Relaxed structures from a DFT study of CH4 adsorbed on hydroxylated monoclinic ZrO2(-111), with 4.5 bridging OH per nm²

They can include metastable forms and reference structures, such as a clean host or a free molecule. Learned potentials proposed many of the starting structures, and made any amorphous part.

A slab (CH16O78Zr36), relaxed in r2SCAN+rVV10 with the first 45 atoms held:
131
Lattice="11.9703 0 0 -4.9808 11.1149 0 0 0 27" pbc="T T F"
H 0.136 2.003 5.001
H 6.455 5.707 5.001
H 0.808 9.414 5
H 7.439 2.711 5.131
H 1.79 6.416 5.131
H -3.862 10.115 5.135
O -0.314 2.757 5.399
O 6.005 6.461 5.4
O 0.357 10.167 5.4
O 7.946 3.331 5.665
O 2.297 7.037 5.664
O -3.355 10.739 5.665
O 10.665 0.424 6.316
O 5.014 4.129 6.315
O -0.636 7.834 6.316
O 4.149 0.677 6.63
O 8.146 0.699 6.563
Zr 9.684 2.355 6.648
O -1.501 4.382 6.631
O 2.496 4.404 6.561
Zr 4.033 6.059 6.648
O -3.155 8.109 6.562
O 4.819 8.087 6.63
Zr -1.617 9.764 6.647
Zr 3.741 2.632 7.046
Zr -1.91 6.337 7.046
Zr 4.411 10.042 7.046
Zr 6.226 0.108 7.101
Zr 0.575 3.813 7.1
Zr 6.894 7.518 7.101
O 1.75 2.014 7.175
O 8.07 5.719 7.178
O 2.42 9.424 7.178
Zr 0.501 0.4 7.405
Zr 6.821 4.106 7.405
Zr 1.17 7.811 7.405
O 5.89 2.14 7.743
O 0.24 5.845 7.743
O 6.559 9.55 7.743
O -0.659 2.231 8.026
O 5.661 5.936 8.027
O 0.011 9.641 8.027
O 8.57 3.07 8.241
O 2.919 6.775 8.241
O -2.731 10.48 8.24
O 3.797 3.012 8.988
O -1.853 6.719 8.987
O 4.466 10.423 8.991
O 6.688 0.196 9.32
O 1.036 3.9 9.316
O 7.353 7.607 9.318
O 0.241 0.315 9.546
O 6.561 4.019 9.546
O 0.911 7.725 9.546
Zr 5.563 2.03 9.844
Zr -0.088 5.735 9.844
Zr 6.228 9.443 9.849
O 4.247 0.464 10.01
O -1.405 4.169 10.008
O 4.915 7.874 10.013
Zr -0.283 2.34 10.169
Zr 6.036 6.045 10.169
Zr 0.387 9.751 10.171
Zr 8.62 3.558 10.261
Zr 2.968 7.261 10.262
Zr -2.681 10.966 10.261
O 9.742 1.727 10.42
O 4.091 5.43 10.418
O -1.558 9.136 10.419
Zr 8.429 0.158 10.593
Zr 2.775 3.864 10.585
Zr -2.877 7.57 10.583
O 1.778 1.874 10.883
O 8.095 5.582 10.881
O 2.446 9.284 10.887
O 7.304 1.994 11.115
O 1.651 5.698 11.111
O -3.998 9.405 11.11
O 4.541 2.88 11.441
O -1.112 6.585 11.44
O 5.209 10.291 11.451
O -0.22 2.843 12.192
O 6.092 6.536 12.195
O 0.441 10.245 12.197
O 8.994 3.671 12.392
O 3.343 7.361 12.394
O -2.303 11.071 12.394
O 8.092 0.046 12.699
O 2.446 3.753 12.69
O -3.205 7.459 12.687
Zr 1.528 1.78 13.02
Zr 7.846 5.487 13.022
Zr 2.195 9.188 13.024
O 0.269 0.179 13.249
Zr 7.767 2.087 13.324
O 6.59 3.883 13.26
Zr 2.115 5.788 13.327
O 0.937 7.586 13.256
Zr -3.538 9.495 13.323
Zr 4.602 3.258 13.379
Zr -1.051 6.967 13.377
Zr 5.271 10.671 13.398
O 9.841 1.528 13.763
Zr -1.35 3.548 13.779
O 4.189 5.218 13.797
Zr 4.969 7.242 13.784
O -1.463 8.925 13.797
Zr -0.682 10.95 13.788
O 5.844 1.492 13.87
O 0.192 5.197 13.867
O 6.515 8.894 13.854
O 3.323 1.762 14.117
O -2.328 5.471 14.118
O 3.991 9.162 14.114
O 0.387 2.559 14.763
O 6.712 6.269 14.764
O 1.061 9.973 14.766
O 8.662 3.133 15.031
O 2.996 6.839 15.032
O -2.658 10.547 15.031
H 0.895 3.178 15.297
H 7.222 6.899 15.283
H 1.57 10.609 15.28
H 1.868 0.183 15.428
H 8.21 3.884 15.434
H 2.54 7.59 15.428
H 11.215 0.54 15.801
H 5.093 10.281 16.123
C 5.894 10.908 16.522
H 6.728 10.269 16.805
H 10.491 0.324 17.391

A slab (CH16O78Zr36), relaxed in r2SCAN+rVV10 with the first 45 atoms held:
131
Lattice="11.9703 0 0 -4.9808 11.1149 0 0 0 27" pbc="T T F"
H 0.136 2.003 5.001
H 6.455 5.707 5.001
H 0.808 9.414 5
H 7.439 2.711 5.131
H 1.79 6.416 5.131
H -3.862 10.115 5.135
O -0.314 2.757 5.399
O 6.005 6.461 5.4
O 0.357 10.167 5.4
O 7.946 3.331 5.665
O 2.297 7.037 5.664
O -3.355 10.739 5.665
O 10.665 0.424 6.316
O 5.014 4.129 6.315
O -0.636 7.834 6.316
O 4.149 0.677 6.63
O 8.146 0.699 6.563
Zr 9.684 2.355 6.648
O -1.501 4.382 6.631
O 2.496 4.404 6.561
Zr 4.033 6.059 6.648
O -3.155 8.109 6.562
O 4.819 8.087 6.63
Zr -1.617 9.764 6.647
Zr 3.741 2.632 7.046
Zr -1.91 6.337 7.046
Zr 4.411 10.042 7.046
Zr 6.226 0.108 7.101
Zr 0.575 3.813 7.1
Zr 6.894 7.518 7.101
O 1.75 2.014 7.175
O 8.07 5.719 7.178
O 2.42 9.424 7.178
Zr 0.501 0.4 7.405
Zr 6.821 4.106 7.405
Zr 1.17 7.811 7.405
O 5.89 2.14 7.743
O 0.24 5.845 7.743
O 6.559 9.55 7.743
O -0.659 2.231 8.026
O 5.661 5.936 8.027
O 0.011 9.641 8.027
O 8.57 3.07 8.241
O 2.919 6.775 8.241
O -2.731 10.48 8.24
O 3.798 3.012 8.988
O -1.853 6.719 8.987
O 4.466 10.423 8.991
O 6.688 0.196 9.321
O 1.036 3.9 9.316
O 7.353 7.608 9.318
O 0.241 0.315 9.546
O 6.561 4.019 9.546
O 0.911 7.725 9.546
Zr 5.563 2.029 9.844
Zr -0.089 5.735 9.844
Zr 6.228 9.443 9.849
O 4.247 0.464 10.01
O -1.405 4.169 10.008
O 4.915 7.874 10.013
Zr -0.283 2.34 10.169
Zr 6.036 6.045 10.168
Zr 0.387 9.751 10.17
Zr 8.62 3.558 10.261
Zr 2.968 7.26 10.262
Zr -2.681 10.966 10.261
O 9.742 1.727 10.419
O 4.091 5.429 10.418
O -1.559 9.136 10.419
Zr 8.429 0.158 10.593
Zr 2.774 3.864 10.584
Zr -2.877 7.57 10.584
O 1.778 1.874 10.882
O 8.094 5.583 10.881
O 2.446 9.284 10.886
O 7.304 1.995 11.115
O 1.65 5.697 11.111
O -3.998 9.406 11.112
O 4.541 2.881 11.441
O -1.113 6.584 11.44
O 5.21 10.292 11.452
O -0.218 2.844 12.19
O 6.092 6.537 12.195
O 0.44 10.244 12.197
O 8.992 3.673 12.392
O 3.342 7.358 12.393
O -2.305 11.072 12.395
O 8.09 0.044 12.699
O 2.447 3.753 12.689
O -3.206 7.459 12.688
Zr 1.529 1.781 13.02
Zr 7.845 5.488 13.022
Zr 2.194 9.187 13.022
O 0.269 0.18 13.257
Zr 7.767 2.087 13.321
O 6.591 3.883 13.264
Zr 2.115 5.788 13.327
O 0.936 7.585 13.256
Zr -3.537 9.495 13.326
Zr 4.602 3.258 13.38
Zr -1.051 6.966 13.378
Zr 5.27 10.672 13.399
O 9.84 1.531 13.748
Zr -1.35 3.547 13.777
O 4.189 5.217 13.798
Zr 4.969 7.241 13.785
O -1.463 8.925 13.797
Zr -0.681 10.95 13.788
O 5.843 1.491 13.869
O 0.191 5.197 13.867
O 6.515 8.897 13.862
O 3.323 1.763 14.117
O -2.328 5.47 14.119
O 3.991 9.159 14.11
O 0.388 2.561 14.762
O 6.712 6.27 14.765
O 1.062 9.972 14.765
O 8.665 3.125 15.034
O 2.995 6.838 15.032
O -2.649 10.55 15.032
H 0.897 3.189 15.287
H 7.221 6.905 15.28
H 1.572 10.608 15.279
H 1.889 0.191 15.431
H 8.213 3.875 15.438
H 2.539 7.59 15.427
H 11.332 0.386 15.803
H 4.994 10.332 16.087
C 10.559 0.045 16.495
H 9.902 0.887 16.706
H 6.058 10.808 17.407

A slab (CH16O78Zr36), relaxed in r2SCAN+rVV10 with the first 45 atoms held:
131
Lattice="11.9703 0 0 -4.9808 11.1149 0 0 0 27" pbc="T T F"
H 0.136 2.003 5.001
H 6.455 5.707 5.001
H 0.808 9.414 5
H 7.439 2.711 5.131
H 1.79 6.416 5.131
H -3.862 10.115 5.135
O -0.314 2.757 5.399
O 6.005 6.461 5.4
O 0.357 10.167 5.4
O 7.946 3.331 5.665
O 2.297 7.037 5.664
O -3.355 10.739 5.665
O 10.665 0.424 6.316
O 5.014 4.129 6.315
O -0.636 7.834 6.316
O 4.149 0.677 6.63
O 8.146 0.699 6.563
Zr 9.684 2.355 6.648
O -1.501 4.382 6.631
O 2.496 4.404 6.561
Zr 4.033 6.059 6.648
O -3.155 8.109 6.562
O 4.819 8.087 6.63
Zr -1.617 9.764 6.647
Zr 3.741 2.632 7.046
Zr -1.91 6.337 7.046
Zr 4.411 10.042 7.046
Zr 6.226 0.108 7.101
Zr 0.575 3.813 7.1
Zr 6.894 7.518 7.101
O 1.75 2.014 7.175
O 8.07 5.719 7.178
O 2.42 9.424 7.178
Zr 0.501 0.4 7.405
Zr 6.821 4.106 7.405
Zr 1.17 7.811 7.405
O 5.89 2.14 7.743
O 0.24 5.845 7.743
O 6.559 9.55 7.743
O -0.659 2.231 8.026
O 5.661 5.936 8.027
O 0.011 9.641 8.027
O 8.57 3.07 8.241
O 2.919 6.775 8.241
O -2.731 10.48 8.24
O 3.798 3.012 8.988
O -1.853 6.719 8.987
O 4.466 10.423 8.991
O 6.688 0.196 9.321
O 1.036 3.9 9.316
O 7.353 7.608 9.318
O 0.241 0.315 9.546
O 6.561 4.019 9.546
O 0.911 7.725 9.546
Zr 5.563 2.03 9.844
Zr -0.089 5.735 9.844
Zr 6.228 9.443 9.849
O 4.247 0.464 10.01
O -1.405 4.169 10.008
O 4.915 7.874 10.013
Zr -0.283 2.34 10.169
Zr 6.036 6.045 10.169
Zr 0.387 9.751 10.17
Zr 8.62 3.558 10.261
Zr 2.968 7.26 10.262
Zr -2.681 10.966 10.261
O 9.742 1.727 10.42
O 4.091 5.429 10.418
O -1.558 9.136 10.419
Zr 8.429 0.158 10.593
Zr 2.775 3.864 10.584
Zr -2.877 7.57 10.584
O 1.779 1.874 10.882
O 8.095 5.583 10.881
O 2.446 9.284 10.886
O 7.304 1.995 11.115
O 1.65 5.697 11.111
O -3.998 9.406 11.112
O 4.541 2.881 11.441
O -1.112 6.584 11.44
O 5.21 10.291 11.452
O -0.219 2.844 12.191
O 6.092 6.537 12.195
O 0.441 10.244 12.196
O 8.993 3.672 12.392
O 3.343 7.359 12.394
O -2.304 11.072 12.395
O 8.091 0.045 12.699
O 2.447 3.753 12.689
O -3.205 7.459 12.688
Zr 1.529 1.781 13.019
Zr 7.846 5.488 13.022
Zr 2.195 9.187 13.023
O 0.27 0.18 13.254
Zr 7.767 2.087 13.323
O 6.591 3.883 13.262
Zr 2.115 5.788 13.327
O 0.937 7.586 13.255
Zr -3.537 9.495 13.325
Zr 4.603 3.259 13.379
Zr -1.051 6.966 13.378
Zr 5.271 10.672 13.399
O 9.84 1.53 13.755
Zr -1.35 3.547 13.778
O 4.189 5.218 13.797
Zr 4.969 7.241 13.785
O -1.463 8.925 13.796
Zr -0.681 10.95 13.788
O 5.844 1.492 13.869
O 0.192 5.197 13.867
O 6.515 8.896 13.859
O 3.324 1.763 14.117
O -2.328 5.47 14.118
O 3.991 9.16 14.111
O 0.389 2.56 14.762
O 6.712 6.269 14.765
O 1.062 9.972 14.765
O 8.664 3.129 15.034
O 2.995 6.839 15.032
O -2.651 10.549 15.032
H 0.898 3.183 15.292
H 7.221 6.902 15.282
H 1.571 10.607 15.28
H 1.883 0.189 15.431
H 8.212 3.88 15.435
H 2.539 7.59 15.427
H 11.331 0.426 15.768
H 5.041 10.321 16.08
C 5.678 11.1 16.506
H 10.033 0.781 16.904
H 6.274 10.647 17.296
